Relaxed point defects in AgLiAl2Zn4O8 (P21/c)

Each is one defect in a periodic cell, named by the atoms that it adds and removes. Nearby atoms may have rearranged, and its site needn't be the most stable one. Unless it was free, the lattice is the bulk crystal's, which may come from another functional.

Zn in place of one O atom (Ag8Al16Li8O63Zn33, charge +2), relaxed in r2SCAN:
128
Lattice="0 10.4689 0 -0.0532 0 10.8945 13.1617 0 -0.0174" pbc="T T T"
Zn 7.92 2.698 0.47
O 1.536 1.596 0.67
O 1.575 6.762 0.702
O 8.265 6.764 0.664
Li 1.627 3.688 0.837
O 11.572 0.831 0.925
Al 11.614 4.293 0.949
Li 1.608 8.855 0.852
Al 11.58 9.523 0.911
Al 4.865 4.197 0.982
O 11.495 6.063 0.974
Al 4.81 9.418 0.993
Ag 8.183 10.372 1.124
O 4.739 0.709 1.173
O 4.957 5.945 1.254
O 6.332 3.444 1.734
Ag 8.386 4.783 1.741
Zn 3.228 6.784 1.742
Zn 6.568 6.995 1.668
Zn 9.967 7.057 1.738
Zn 3.123 1.625 1.751
Zn 13.119 1.705 1.79
O 3.426 3.602 1.794
O 13.061 3.721 1.777
Zn 13.107 6.894 1.782
O 3.393 8.773 1.8
O 6.314 8.929 1.802
O 12.997 8.904 1.768
O 10.104 9.008 1.766
Zn 10.076 1.623 1.856
O 10.263 3.562 1.868
Zn 6.208 1.502 2.039
O 7.003 6.1 3.464
O 2.827 0.931 3.558
O 2.881 6.186 3.588
O 9.83 6.245 3.595
Zn 3.177 9.442 3.642
Zn 0.015 9.515 3.638
O 6.935 0.835 3.668
O 9.802 0.993 3.677
O 0.049 1.068 3.653
Zn 3.192 4.238 3.652
Zn 6.539 4.187 3.749
Zn 0.05 4.309 3.653
O 0.074 6.31 3.658
Zn 6.534 9.342 3.749
Zn 9.916 9.447 3.686
Zn 9.978 4.214 3.781
O 8.253 3.33 4.164
O 8.254 8.553 4.192
Ag 4.971 6.762 4.282
Ag 4.82 1.455 4.41
Al 8.333 1.579 4.443
Al 8.353 6.802 4.382
Al 1.498 1.638 4.491
O 1.606 3.409 4.463
Al 1.523 6.881 4.489
O 1.584 8.652 4.462
Li 11.55 1.011 4.602
Li 11.549 6.299 4.583
O 4.877 3.974 4.708
O 4.848 9.256 4.739
O 11.548 9.371 4.734
O 11.599 4.171 4.771
O 1.561 1.045 6.135
O 1.556 6.287 6.135
O 8.277 6.385 6.096
O 8.282 1.207 6.167
Li 1.604 4.173 6.286
Li 1.593 9.394 6.283
O 11.559 1.781 6.38
Al 11.634 3.551 6.411
O 11.527 7.002 6.402
Al 11.607 8.77 6.384
Al 4.788 3.654 6.453
Al 4.779 8.877 6.473
Ag 8.202 3.672 6.598
Ag 8.156 8.881 6.582
O 4.862 1.903 6.718
O 4.867 7.12 6.66
Zn 10 0.91 7.135
Zn 6.549 1.014 7.096
Zn 6.585 6.299 7.103
Zn 13.116 0.905 7.235
Zn 3.183 0.987 7.215
O 13.071 4.136 7.236
O 3.329 4.238 7.229
Zn 3.193 6.238 7.194
Zn 9.933 6.182 7.189
Zn 13.109 6.153 7.236
O 13.047 9.362 7.217
O 3.312 9.462 7.239
O 10.26 4.218 7.313
O 6.172 4.367 7.278
O 10.24 9.426 7.302
O 6.146 9.572 7.354
O 6.981 1.754 8.948
O 2.841 1.629 9.039
O 9.829 1.573 9.017
O 6.942 6.835 8.981
O 2.811 6.885 9.016
O 0.034 1.526 9.099
Zn 0.006 3.539 9.113
Zn 3.149 3.584 9.092
Zn 9.914 3.596 9.124
Zn 6.453 3.687 9.068
O 0.023 6.747 9.118
O 9.75 6.689 9.093
Zn 9.888 8.7 9.113
Zn -0.017 8.763 9.102
Zn 3.136 8.839 9.104
Zn 6.492 8.77 9.16
Al 8.349 0.875 9.551
O 8.218 9.625 9.622
Ag 4.942 1.035 9.707
Ag 4.856 6.301 9.722
Al 1.477 0.95 9.936
O 1.575 4.413 9.928
Al 1.48 6.183 9.939
Al 8.279 6.164 9.905
O 1.547 9.646 9.946
Li 11.522 1.561 10.022
O 8.183 4.315 9.958
Li 11.495 6.735 10.033
O 11.523 3.679 10.202
O 4.839 3.807 10.158
O 11.502 8.868 10.18
O 4.825 9.016 10.171

Zn in place of one O atom (Ag8Al16Li8O63Zn33, charge +4), relaxed in r2SCAN:
128
Lattice="0 10.4689 0 -0.0532 0 10.8945 13.1617 0 -0.0174" pbc="T T T"
Li 1.665 8.397 0.429
O 1.575 1.311 0.741
O 8.279 1.399 0.731
O 1.615 6.534 0.698
O 8.288 6.727 0.696
Li 1.677 4.312 0.925
Al 11.551 4.368 0.922
O 11.513 6.122 0.915
Al 11.658 9.55 0.94
O 11.599 0.856 1.017
Al 4.847 4.232 0.994
Ag 8.168 4.152 1.104
Al 4.744 9.448 1.069
Ag 8.153 9.365 1.144
Zn 13.012 2.089 1.162
O 4.906 5.98 1.23
O 4.806 0.718 1.395
Zn 6.597 1.548 1.743
Zn 3.297 1.828 1.719
O 13.104 3.899 1.743
Zn 13.146 6.734 1.716
Zn 6.62 6.811 1.721
Zn 9.914 1.66 1.796
O 3.311 3.73 1.767
Zn 3.277 6.828 1.764
Zn 9.911 6.904 1.793
O 3.153 8.902 1.776
O 0.041 8.976 1.769
O 6.132 3.459 1.898
O 10.3 3.6 1.873
O 10.391 8.829 1.901
Zn 1.534 10.208 1.922
O 6.038 8.69 1.969
O 2.393 0.808 3.36
O 6.967 6.077 3.538
O 6.888 0.897 3.589
O 9.749 0.992 3.643
O 2.882 6.247 3.589
O 9.804 6.232 3.64
Zn 9.824 9.485 3.649
Zn 6.565 4.161 3.701
Zn 9.888 4.24 3.688
Zn -0.011 4.309 3.686
Zn 3.28 4.337 3.654
O 0.037 6.472 3.68
Zn 12.928 8.738 3.722
Zn 6.554 9.437 3.722
Zn 3.241 9.321 3.798
O 8.254 3.332 4.198
O 8.225 8.55 4.176
Ag 4.796 1.5 4.365
Al 8.276 1.583 4.426
O 1.627 3.478 4.445
Ag 5.018 6.752 4.364
Al 8.321 6.796 4.412
O 1.576 8.633 4.504
Al 1.558 6.857 4.557
Al 1.942 1.807 4.702
O 4.852 3.889 4.716
O 11.575 4.173 4.741
Li 11.446 6.225 4.654
O 11.531 9.451 4.742
Li 11.259 0.939 4.761
O 4.843 9.445 4.79
O 8.252 1.212 6.15
O 8.271 6.457 6.142
O 1.606 1.094 6.201
O 1.561 6.256 6.178
Li 1.583 9.422 6.315
O 11.524 1.806 6.411
Al 11.593 3.582 6.403
Li 1.597 4.241 6.351
O 11.524 7.062 6.396
Al 11.561 8.83 6.416
Al 4.816 3.658 6.488
Al 4.806 8.941 6.505
Ag 8.188 3.732 6.579
O 4.864 7.177 6.639
Ag 8.131 8.938 6.58
O 4.866 1.894 6.685
Zn 13.07 0.945 7.246
Zn 9.874 1.02 7.248
Zn 6.6 1.086 7.205
O 13.057 4.14 7.218
O 3.324 4.227 7.226
Zn 3.247 6.227 7.213
Zn 9.907 6.246 7.239
Zn 13.055 6.16 7.237
Zn 6.594 6.342 7.17
O 13.042 9.418 7.182
O 3.295 9.463 7.24
Zn 3.288 0.958 7.331
O 10.275 4.292 7.325
O 6.149 4.42 7.326
O 10.235 9.542 7.307
O 6.127 9.649 7.403
O 6.953 1.816 9.011
O 2.85 6.867 9.042
O 6.951 7.041 8.993
Zn -0.033 8.786 9.033
O 2.889 1.622 9.109
O 9.759 1.646 9.104
Zn -0.016 3.519 9.079
Zn 3.201 3.586 9.097
Zn 9.894 3.636 9.141
O 0.038 6.774 9.123
O 9.786 6.915 9.089
Zn 3.226 8.809 9.078
Zn 9.868 8.902 9.136
O 0.054 1.493 9.157
Zn 6.55 3.745 9.156
Zn 6.505 8.95 9.222
O 8.259 4.575 9.67
Ag 4.964 6.32 9.717
O 8.218 9.784 9.695
Al 1.493 6.112 9.849
Al 1.526 0.874 9.89
Ag 5.02 1.12 9.875
Al 8.287 1.072 9.884
Li 11.431 1.448 9.946
O 1.566 4.358 9.883
Al 8.313 6.338 9.861
O 1.575 9.58 9.896
Li 11.472 6.877 10.01
O 11.571 3.606 10.245
O 4.839 3.832 10.177
O 11.564 9.001 10.183
O 4.786 9.109 10.241

Zn in place of one O atom (Ag8Al16Li8O63Zn33, charge -2), relaxed in r2SCAN:
128
Lattice="0 10.4689 0 -0.0532 0 10.8945 13.1617 0 -0.0174" pbc="T T T"
O 1.839 1.552 0.64
O 8.305 1.446 0.675
O 1.623 6.654 0.715
O 8.312 6.71 0.651
Li 1.579 8.593 0.717
Li 1.593 3.567 0.853
Al 11.606 4.223 0.929
O 11.5 5.985 0.905
Al 11.594 9.502 0.932
Al 4.833 4.217 1.024
Al 4.791 9.385 1.037
O 11.601 0.816 1.142
Ag 8.177 4.191 1.109
Ag 8.109 9.386 1.058
O 4.943 0.667 1.237
O 4.911 5.962 1.22
O 12.963 8.635 1.611
Zn 6.641 1.527 1.719
Zn 6.634 6.773 1.685
Zn 9.955 6.875 1.748
Zn 9.901 1.595 1.797
Zn 3.491 1.781 1.784
O 3.338 3.715 1.814
O 13.076 3.727 1.761
Zn 13.121 6.69 1.776
Zn 3.26 6.829 1.796
O 10.224 8.837 1.818
O 3.277 8.852 1.783
O 6.137 3.434 1.912
O 10.283 3.542 1.875
O 6.112 8.658 1.938
Zn 1.296 0.298 2.001
Zn 12.663 1.844 2.617
O 6.991 0.811 3.534
O 7.031 6.046 3.489
Zn 0.094 9.409 3.509
O 2.814 1.091 3.563
O 2.911 6.25 3.629
O 9.846 6.234 3.615
O 9.806 0.96 3.682
Zn 6.563 4.144 3.724
Zn 0 4.228 3.709
Zn 9.911 4.226 3.684
Zn 3.253 4.312 3.699
O 0.091 6.255 3.693
Zn 6.52 9.369 3.747
Zn 9.93 9.439 3.656
Zn 3.118 9.511 3.685
O 8.271 3.288 4.187
O 8.274 8.538 4.163
Ag 4.976 1.582 4.324
Ag 5.053 6.837 4.332
Al 8.318 1.537 4.426
Al 8.357 6.785 4.377
Al 1.423 1.809 4.452
Al 1.528 6.847 4.536
O 1.673 3.553 4.565
Li 11.536 6.251 4.596
O 1.593 8.603 4.561
Li 11.401 0.973 4.75
O 4.785 9.37 4.748
O 11.664 9.442 4.676
O 4.889 4.105 4.773
O 11.522 4.241 4.801
O 1.448 1.063 6.043
O 8.288 6.405 6.101
O 8.252 1.176 6.151
O 1.541 6.276 6.191
Li 1.605 4.246 6.347
Al 11.627 8.822 6.336
Li 1.555 9.432 6.276
Al 11.581 3.59 6.42
O 11.547 7.055 6.378
O 11.502 1.817 6.451
Al 4.795 3.719 6.493
Ag 8.081 8.934 6.526
Al 4.74 8.961 6.471
Ag 8.145 3.695 6.565
O 4.83 1.96 6.676
O 4.839 7.207 6.694
Zn 3.152 1.037 7.083
Zn 6.581 6.362 7.123
Zn 9.885 0.99 7.25
Zn 6.547 1.126 7.172
O 13.046 4.145 7.239
Zn 9.925 6.241 7.195
Zn 3.215 6.261 7.22
O 13.044 9.391 7.222
O 3.246 9.508 7.229
O 10.252 9.508 7.199
Zn 13.072 0.938 7.26
O 3.311 4.269 7.261
O 10.255 4.292 7.337
Zn 13.075 6.171 7.264
O 6.126 4.451 7.377
O 6.072 9.689 7.359
O 2.827 1.63 8.92
O 6.984 7.057 8.942
O 6.973 1.835 8.978
O 2.817 6.88 9.044
Zn 9.866 8.901 9.044
O 0.056 1.495 9.149
O 9.813 1.613 9.115
Zn -0.014 3.51 9.105
Zn 3.182 3.576 9.105
Zn 9.879 3.614 9.138
O 9.808 6.901 9.058
Zn -0.035 8.799 9.104
Zn 3.168 8.834 9.089
Zn 6.52 3.744 9.191
O 0.03 6.768 9.154
Zn 6.488 8.957 9.16
O 8.253 4.574 9.637
O 8.217 9.801 9.586
Ag 4.928 1.049 9.736
Ag 4.962 6.296 9.734
Al 8.302 1.079 9.843
Al 8.323 6.332 9.821
Al 1.552 0.936 9.908
O 1.557 4.37 9.908
Al 1.495 6.137 9.94
O 1.556 9.627 9.941
Li 11.475 6.819 10.047
Li 11.531 1.546 10.145
O 11.485 9.061 10.127
O 11.533 3.618 10.187
O 4.811 3.778 10.21
O 4.796 9.013 10.203

Zn in place of one O atom (Ag8Al16Li8O63Zn33, charge +3, atomic moments summing to 0.6 μB), relaxed in r2SCAN:
128
Lattice="0 10.4689 0 -0.0532 0 10.8945 13.1617 0 -0.0174" pbc="T T T"
Li 1.682 8.383 0.417
O 1.594 1.312 0.711
O 8.276 1.401 0.742
O 1.615 6.523 0.696
O 8.289 6.73 0.694
Li 1.683 4.318 0.933
Al 11.556 4.361 0.918
O 11.512 6.117 0.913
Al 11.647 9.546 0.932
O 11.607 0.856 1.023
Al 4.84 4.225 1.007
Ag 8.165 4.161 1.116
Al 4.729 9.441 1.059
Zn 13.049 2.07 1.198
O 4.905 5.977 1.225
Ag 8.129 9.375 1.154
O 4.801 0.716 1.348
O 13.103 3.895 1.739
Zn 13.148 6.732 1.722
Zn 6.611 6.816 1.719
O 0.015 8.936 1.75
Zn 6.576 1.547 1.751
Zn 9.918 1.662 1.797
Zn 3.289 1.811 1.801
O 3.307 3.727 1.772
Zn 3.276 6.82 1.788
Zn 9.911 6.907 1.787
O 3.143 8.891 1.765
O 6.14 3.465 1.903
O 10.3 3.603 1.872
O 10.366 8.839 1.884
Zn 1.486 10.193 1.884
O 6.033 8.696 1.963
O 2.258 0.76 3.327
O 6.983 6.093 3.525
O 6.863 0.914 3.61
O 9.742 0.995 3.645
O 2.87 6.198 3.587
O 9.812 6.25 3.64
Zn 9.828 9.488 3.645
Zn 6.569 4.18 3.707
Zn -0.004 4.297 3.692
Zn 3.293 4.277 3.692
Zn 9.888 4.254 3.686
O 0.034 6.467 3.684
Zn 12.955 8.75 3.727
Zn 6.535 9.448 3.727
Zn 3.225 9.384 3.797
O 8.261 3.34 4.199
O 8.223 8.567 4.175
Ag 4.727 1.544 4.344
Al 8.268 1.59 4.429
Ag 5 6.779 4.354
Al 8.324 6.812 4.406
O 1.601 3.476 4.46
O 1.586 8.608 4.514
Al 1.565 6.835 4.557
Li 11.274 0.944 4.748
Al 2.048 1.815 4.704
O 11.566 4.182 4.742
Li 11.456 6.229 4.65
O 11.532 9.446 4.734
O 4.906 4.041 4.764
O 4.846 9.37 4.786
O 8.276 6.463 6.136
O 1.595 1.097 6.19
O 8.264 1.212 6.152
O 1.559 6.238 6.181
Li 1.59 9.439 6.304
O 11.517 1.806 6.408
Al 11.592 3.581 6.399
Li 1.602 4.224 6.355
O 11.524 7.061 6.398
Al 11.564 8.83 6.409
Al 4.834 3.681 6.5
Al 4.808 8.93 6.508
Ag 8.175 3.732 6.578
Ag 8.126 8.942 6.577
O 4.911 1.921 6.703
O 4.867 7.171 6.674
Zn 13.086 0.953 7.228
Zn 6.609 1.088 7.21
O 13.051 4.139 7.22
O 3.33 4.224 7.241
Zn 3.249 6.216 7.212
Zn 9.908 6.242 7.235
Zn 13.06 6.157 7.235
Zn 6.597 6.346 7.17
O 13.042 9.415 7.177
O 3.3 9.474 7.234
Zn 3.302 0.983 7.275
Zn 9.881 1.018 7.252
O 10.272 4.289 7.322
O 10.237 9.537 7.304
O 6.161 4.431 7.368
O 6.129 9.649 7.405
O 6.966 1.816 9.019
O 2.842 6.869 9.036
O 6.961 7.045 8.992
Zn -0.034 8.784 9.027
O 0.053 1.488 9.145
O 2.891 1.613 9.074
O 9.767 1.638 9.113
Zn -0.012 3.511 9.079
Zn 3.205 3.574 9.103
Zn 9.893 3.632 9.138
O 0.034 6.77 9.122
O 9.791 6.911 9.087
Zn 3.225 8.811 9.064
Zn 9.863 8.898 9.131
Zn 6.553 3.74 9.182
Zn 6.501 8.951 9.226
O 8.268 4.575 9.679
Ag 4.963 6.306 9.721
O 8.22 9.783 9.699
Al 1.493 6.107 9.847
Al 1.534 0.873 9.869
Ag 5.015 1.117 9.866
Al 8.292 1.071 9.896
O 1.566 4.353 9.88
Al 8.316 6.338 9.862
O 1.571 9.575 9.886
Li 11.444 1.459 9.953
Li 11.473 6.874 10.011
O 11.566 3.612 10.235
O 4.839 3.826 10.188
O 11.557 9.002 10.174
O 4.783 9.08 10.236

Zn in place of one Ag atom (Ag7Al16Li8O64Zn33, charge +1), relaxed in r2SCAN:
128
Lattice="0 10.4689 0 -0.0532 0 10.8945 13.1617 0 -0.0174" pbc="T T T"
O 8.251 1.396 0.717
O 1.602 1.522 0.717
O 8.272 6.658 0.668
O 1.584 6.781 0.685
Li 1.62 3.666 0.817
Li 1.61 8.896 0.838
Al 11.627 4.272 0.931
O 11.545 6.045 0.948
Al 11.619 9.511 0.94
O 11.542 0.817 0.983
Al 4.812 4.19 0.981
Ag 8.215 4.143 1.077
Al 4.802 9.408 1.061
Ag 8.165 9.373 1.121
O 4.883 5.944 1.231
O 4.883 0.688 1.311
Zn 6.581 1.557 1.736
Zn 3.217 6.831 1.745
Zn 6.599 6.775 1.697
Zn 3.233 1.62 1.766
Zn 9.93 1.627 1.779
Zn 13.121 1.686 1.784
O 6.174 3.475 1.832
O 3.341 3.609 1.753
O 10.282 3.576 1.844
O 13.084 3.697 1.756
Zn 9.94 6.858 1.752
Zn 13.114 6.912 1.775
O 3.32 8.843 1.829
O 10.266 8.815 1.839
O 13.072 8.927 1.763
O 6.148 8.694 1.946
O 6.943 6.081 3.544
O 9.674 0.956 3.624
Zn 3.201 4.229 3.619
Zn 0.026 4.299 3.638
O 2.891 6.189 3.596
O 9.783 6.226 3.623
Zn 0.027 9.516 3.641
O 6.702 0.988 3.711
O 0.172 1.057 3.65
O 3.095 1.08 3.719
Zn 6.544 4.157 3.653
Zn 9.91 4.225 3.668
O 0.082 6.318 3.658
Zn 6.541 9.421 3.737
Zn 9.908 9.443 3.67
Zn 3.193 9.491 3.674
O 8.241 3.33 4.171
O 8.224 8.563 4.185
Ag 4.947 6.751 4.288
Al 8.244 1.586 4.433
Al 8.313 6.801 4.398
Zn 4.901 1.378 4.523
Al 1.581 1.675 4.514
O 1.607 3.442 4.463
Al 1.528 6.887 4.494
O 1.617 8.666 4.476
Li 11.515 1.042 4.572
O 4.863 3.663 4.614
Li 11.517 6.279 4.576
O 11.562 4.161 4.718
O 11.559 9.432 4.723
O 4.853 9.524 4.799
O 1.565 6.301 6.143
O 8.254 6.443 6.128
O 1.575 1.072 6.155
O 8.243 1.214 6.157
Li 1.594 4.199 6.268
Li 1.592 9.408 6.3
O 11.524 1.806 6.389
Al 4.795 3.583 6.396
Al 11.609 3.581 6.373
O 11.527 7.052 6.382
Al 11.599 8.826 6.374
O 4.867 1.786 6.515
Al 4.787 8.934 6.484
Ag 8.21 3.727 6.557
O 4.859 7.164 6.595
Ag 8.172 8.922 6.589
Zn 6.559 6.295 7.134
Zn 13.093 0.942 7.232
Zn 6.601 1.035 7.22
Zn 9.921 1.005 7.223
O 3.344 4.203 7.169
O 13.063 4.154 7.2
O 6.126 4.349 7.246
Zn 3.217 6.228 7.185
Zn 9.928 6.244 7.208
Zn 13.09 6.176 7.227
O 13.052 9.396 7.205
Zn 3.185 0.971 7.251
O 10.274 4.288 7.29
O 3.305 9.455 7.265
O 10.255 9.519 7.288
O 6.141 9.604 7.375
O 2.854 1.657 9.043
O 6.923 1.787 9.004
O 2.848 6.862 9.012
O 6.936 7.003 8.953
O 0.049 1.535 9.119
O 9.757 1.641 9.095
Zn -0.013 3.553 9.083
Zn 3.162 3.625 9.07
Zn 9.891 3.639 9.112
Zn 6.51 3.72 9.119
O 0.039 6.781 9.106
O 9.774 6.884 9.073
Zn -0.008 8.8 9.088
Zn 3.169 8.818 9.132
Zn 9.888 8.883 9.12
Zn 6.511 8.919 9.199
O 8.218 4.548 9.594
O 8.218 9.779 9.642
Ag 4.933 6.327 9.737
Ag 4.925 1.096 9.821
Al 8.297 6.301 9.828
Al 1.499 0.957 9.949
Al 8.284 1.065 9.869
O 1.569 4.419 9.898
Al 1.488 6.192 9.926
O 1.573 9.653 9.923
Li 11.488 1.572 10.044
Li 11.49 6.819 10.031
O 4.824 3.838 10.142
O 11.532 3.683 10.176
O 11.533 8.94 10.179
O 4.824 9.058 10.224

Zn in place of one Al atom (Ag8Al15Li8O64Zn33, charge -1), loosely relaxed in r2SCAN:
128
Lattice="0 10.4689 0 -0.0532 0 10.8945 13.1617 0 -0.0174" pbc="T T T"
O 8.284 1.431 0.688
O 1.573 1.543 0.703
O 8.288 6.65 0.683
O 1.574 6.78 0.701
Li 1.615 3.644 0.838
Li 1.618 8.891 0.837
O 11.571 0.817 0.908
Al 11.63 4.285 0.927
O 11.557 6.056 0.944
Al 11.626 9.516 0.918
Al 4.794 4.172 1.027
Al 4.798 9.401 1.014
Ag 8.169 4.137 1.133
Ag 8.173 9.414 1.146
O 4.852 0.689 1.202
O 4.868 5.925 1.246
Zn 6.584 1.529 1.707
Zn 6.597 6.757 1.699
Zn 3.222 1.596 1.768
Zn 9.952 1.635 1.754
Zn 13.1 1.68 1.788
O 3.318 3.597 1.795
O 10.281 3.603 1.824
O 13.078 3.703 1.762
Zn 3.221 6.837 1.766
Zn 9.943 6.86 1.766
Zn 13.108 6.929 1.787
O 3.322 8.833 1.793
O 10.283 8.804 1.807
O 13.078 8.943 1.755
O 6.141 3.454 1.888
O 6.143 8.663 1.862
O 6.864 0.763 3.455
O 9.975 0.938 3.538
O 6.958 6.096 3.526
O 2.872 0.972 3.599
Zn 0.018 4.301 3.643
O 2.851 6.196 3.588
O 9.82 6.234 3.629
Zn 0.015 9.53 3.64
Zn 9.918 9.465 3.644
O 0.076 1.078 3.664
Zn 3.193 4.241 3.658
Zn 6.534 4.152 3.721
Zn 9.915 4.217 3.67
O 0.059 6.323 3.665
Zn 6.529 9.352 3.7
Zn 3.2 9.486 3.658
O 8.248 3.475 4.228
O 8.262 8.536 4.151
Ag 4.998 1.528 4.347
Ag 4.954 6.754 4.333
Zn 8.364 1.522 4.421
Al 8.33 6.783 4.391
Al 1.519 1.659 4.494
O 1.587 3.431 4.475
Al 1.51 6.897 4.494
O 1.593 8.667 4.468
Li 11.531 1.027 4.592
Li 11.512 6.283 4.593
O 11.57 4.172 4.735
O 4.832 9.222 4.748
O 11.575 9.352 4.73
O 4.833 4.054 4.753
O 1.548 1.071 6.144
O 1.547 6.312 6.146
O 8.262 6.466 6.131
O 8.252 1.184 6.334
Li 1.592 4.198 6.277
Li 1.592 9.429 6.273
O 11.535 1.802 6.409
Al 11.596 3.575 6.381
O 11.523 7.024 6.413
Al 11.604 8.795 6.385
Al 4.776 3.694 6.483
Al 4.773 8.903 6.484
Ag 8.147 9.033 6.481
Ag 8.141 3.636 6.558
O 4.833 1.942 6.719
O 4.854 7.152 6.723
Zn 13.089 0.924 7.234
Zn 3.189 1.014 7.208
Zn 6.542 1.097 7.199
O 13.06 4.142 7.206
O 3.289 4.258 7.242
Zn 9.902 6.219 7.213
Zn 13.084 6.156 7.235
Zn 3.192 6.252 7.21
Zn 6.589 6.321 7.152
O 13.063 9.374 7.208
O 3.289 9.484 7.238
Zn 9.94 0.99 7.25
O 10.265 4.276 7.299
O 10.272 9.493 7.301
O 6.115 4.417 7.362
O 6.106 9.635 7.359
O 2.815 1.653 9.033
O 6.922 1.791 9.039
O 2.828 6.882 9.04
O 6.956 7.02 8.981
O 0.032 1.531 9.112
O 9.788 1.644 9.12
Zn -0.004 3.55 9.086
Zn 3.161 3.607 9.101
Zn 9.883 3.636 9.116
O 0.035 6.759 9.115
O 9.779 6.869 9.081
Zn -0.004 8.779 9.088
Zn 3.162 8.838 9.101
Zn 9.88 8.868 9.117
Zn 6.511 3.709 9.172
Zn 6.52 8.937 9.161
O 8.227 4.544 9.634
O 8.227 9.781 9.635
Ag 4.907 1.084 9.756
Ag 4.941 6.325 9.768
Al 8.304 6.297 9.849
Al 1.477 0.956 9.949
Al 8.299 1.069 9.858
O 1.561 4.417 9.928
Al 1.485 6.188 9.948
O 1.561 9.653 9.924
Li 11.493 1.594 10.037
Li 11.487 6.814 10.034
O 11.543 3.705 10.17
O 4.806 3.829 10.188
O 11.539 8.911 10.167
O 4.815 9.029 10.179

Al in place of one O atom (Ag8Al17Li8O63Zn32, charge +1), loosely relaxed in r2SCAN:
128
Lattice="0 10.4689 0 -0.0532 0 10.8945 13.1617 0 -0.0174" pbc="T T T"
O 8.194 6.749 0.631
O 8.338 1.431 0.673
O 1.592 6.831 0.678
O 1.619 1.558 0.751
Li 1.671 3.673 0.831
Ag 7.95 9.34 0.825
O 11.631 0.825 0.89
Al 11.621 4.267 0.914
Li 1.6 8.913 0.865
Ag 8.269 4.063 1.038
Al 4.817 4.196 1.021
O 11.5 6.05 0.97
Al 11.584 9.539 0.974
Al 4.803 9.427 1.062
O 4.95 0.705 1.31
O 4.848 5.952 1.264
Zn 9.807 6.756 1.626
O 13.106 3.78 1.745
Zn 0.002 6.823 1.706
Zn 3.283 1.631 1.81
Zn 6.669 1.569 1.775
Zn 13.131 1.731 1.762
O 6.223 3.515 1.836
O 10.325 3.523 1.849
O 3.354 3.621 1.811
Zn 6.551 6.737 1.764
Zn 3.228 6.894 1.781
O 3.304 8.892 1.823
O 12.967 8.866 1.874
Zn 10.019 1.529 1.965
O 6.128 8.66 1.951
O 10.25 8.807 2.022
Al 9.296 9.93 3.203
O 7.705 0.417 3.287
O 7.083 6.045 3.527
O 2.669 6.232 3.53
Zn 11.385 7.834 3.515
Zn 0.01 4.271 3.633
Zn 3.169 4.314 3.648
O 9.966 6.303 3.64
Zn 0.172 9.715 3.648
O 2.951 1.057 3.682
O 0.109 1.181 3.67
Zn 6.473 4.134 3.731
Zn 9.935 4.134 3.655
O 13.004 6.501 3.691
Zn 3.212 9.557 3.686
Zn 6.478 9.371 3.766
O 8.414 8.578 4.036
O 8.283 3.297 4.144
Ag 5.148 1.607 4.319
Ag 4.909 6.766 4.337
Al 8.401 6.832 4.371
Al 1.561 1.736 4.541
O 1.574 3.505 4.497
Al 1.421 6.974 4.506
O 1.598 8.735 4.505
Li 11.565 0.995 4.583
Al 7.657 1.698 4.551
O 11.573 4.079 4.724
O 11.607 9.347 4.695
O 4.777 4.31 4.78
O 4.835 9.236 4.758
Li 11.517 5.921 4.913
O 8.201 1.185 6.141
O 1.47 6.356 6.139
O 8.282 6.549 6.104
O 1.511 1.11 6.172
Li 1.572 4.254 6.301
Li 1.576 9.468 6.334
O 11.506 1.76 6.382
Al 11.583 3.523 6.4
O 11.502 7.049 6.413
Al 11.584 8.827 6.4
Ag 8.067 9.044 6.43
Al 4.732 3.782 6.476
Ag 8.114 3.76 6.522
Al 4.742 8.957 6.508
O 4.75 2.034 6.745
O 4.82 7.207 6.712
Zn 6.552 6.376 7.107
Zn 9.864 0.999 7.185
Zn 3.153 1.069 7.249
Zn 6.459 1.173 7.179
O 13.015 4.163 7.211
O 10.229 4.292 7.236
Zn 3.149 6.316 7.193
Zn 9.878 6.252 7.238
Zn 13.075 0.949 7.281
O 3.255 4.338 7.265
O 6.118 4.468 7.334
Zn 13.067 6.184 7.29
O 13.017 9.4 7.253
O 3.271 9.537 7.276
O 10.209 9.508 7.252
O 6.092 9.705 7.345
O 6.924 7.08 8.928
O 9.78 1.684 9.035
O 6.937 1.842 8.983
O 2.809 6.943 9.025
O 0.037 1.57 9.145
O 2.828 1.673 9.09
Zn 0.006 3.578 9.097
Zn 3.156 3.63 9.098
Zn 9.872 3.673 9.084
Zn 6.48 3.752 9.148
O 0.005 6.791 9.149
O 9.754 6.891 9.085
Zn -0.045 8.813 9.144
Zn 3.143 8.891 9.144
Zn 9.881 8.89 9.082
Zn 6.472 8.991 9.137
O 8.232 9.839 9.545
O 8.212 4.584 9.61
Al 8.309 1.13 9.826
Al 8.245 6.337 9.8
Ag 4.918 6.352 9.763
Ag 4.938 1.155 9.852
O 1.554 4.453 9.933
Al 1.489 6.22 9.927
Al 1.481 0.983 9.988
Li 11.472 1.618 10.022
Li 11.456 6.809 10.03
O 1.518 9.676 9.971
O 11.52 3.735 10.151
O 4.803 3.871 10.181
O 11.468 8.883 10.249
O 4.812 9.078 10.223
